Relaxed crystal structures

Li4FeF7 (F-43m), relaxed in r2SCAN+U:
{"group": "F-43m", "cell": {"a": 8.276}, "sites": [["Li", "16e", 0.3739, 0.3739, 0.3739], ["Fe", "4a", 0, 0, 0], ["F", "4c", 0.25, 0.25, 0.25], ["F", "24f", 0.2367, 0, 0]]}

LiFePdF6 (R3), relaxed in r2SCAN+U:
{"group": "R3", "cell": {"a": 5.127, "c": 14.663}, "sites": [["Li", "3a", 0, 0, 0.302], ["Fe", "3a", 0, 0, -0.0061], ["Pd", "3a", 0, 0, 0.4972], ["F", "9b", 0.0457, 0.3358, 0.0641], ["F", "9b", 0.0025, 0.6911, 0.9155]]}

TlFe2F7 (Pmc21), relaxed in r2SCAN+U:
{"group": "Pmc2_1", "cell": {"a": 10.15, "b": 5.238, "c": 5.367}, "sites": [["Tl", "2a", 0, 0.7376, 0.5], ["Fe", "4c", 0.3166, 0.2472, 0.4661], ["F", "2b", 0.5, 0.3474, 0.4852], ["F", "4c", 0.1357, 0.163, 0.4466], ["F", "4c", 0.3528, 0.0511, 0.1679], ["F", "4c", 0.2788, 0.4502, 0.7631]]}

RbFe2F7 (Ima2), relaxed in r2SCAN+U:
{"group": "Ima2", "cell": {"a": 20.39, "b": 5.351, "c": 5.346}, "sites": [["Rb", "4a", 0, 0, 0.5], ["Fe", "8c", 0.157, 0.4993, 0.512], ["F", "4b", 0.25, 0.568, 0.5255], ["F", "8c", 0.0655, 0.4543, 0.4996], ["F", "8c", 0.1688, 0.3015, 0.211], ["F", "8c", 0.1441, 0.696, 0.8157]]}
